Relaxed structures: K2Sn2Se5S

In K2Sn2Se5S, every S atom was replaced by O or Te. Each began in the structure of K2Sn2Se5S, and the atoms and the lattice relaxed within its symmetry.

K2Sn2Se5S (P1), relaxed in PBEsol (CP2K):
10
Lattice="2.202 -6.6674 -0.0776 -6.9007 -0.0576 0.0735 1.2583 4.1251 -6.7058" pbc="T T T"
Se 0.607 1.706 -6.309
Sn -1.892 2.278 -6.165
Se 0.602 -1.92 -5.055
K -2.984 -2.466 -4.424
S -3 1.313 -4.131
Se -0.383 -3.813 -2.572
K -0.493 -0.076 -2.345
Se -4.056 -0.73 -1.63
Sn -1.56 -4.957 -0.523
Se -4.044 -4.334 -0.394

K2Sn2Se5O (P1), relaxed in PBEsol (CP2K):
10
Lattice="2.2338 -6.7666 -0.1486 -7.3504 -0.1814 0.1416 1.4835 4.1729 -5.9885" pbc="T T T"
Se 0.628 1.707 -5.791
Sn -1.863 2.179 -5.398
Se 0.778 -2.025 -4.487
K -3.253 -2.764 -3.926
O -2.513 1.558 -3.538
Se -0.486 -3.908 -2.284
K -0.662 0.078 -2.234
Se -4.651 -0.946 -1.435
Sn -1.874 -5.302 -0.606
Se -4.272 -4.453 -0.277

K2Sn2TeSe5 (P1), relaxed in PBEsol (CP2K):
10
Lattice="2.2653 -6.8418 -0.088 -7.1634 -0.0916 0.2837 1.4995 4.2966 -6.7637" pbc="T T T"
Se 0.732 1.914 -6.275
Sn -1.729 2.651 -6.207
Se 0.792 -1.786 -5.064
Te -3.015 1.064 -4.306
K -3.227 -2.954 -3.745
Se -0.251 -3.995 -2.467
K -0.368 -0.231 -2.15
Se -4.179 -0.587 -1.596
Se -4.117 -4.334 -0.586
Sn -1.63 -4.927 -0.444
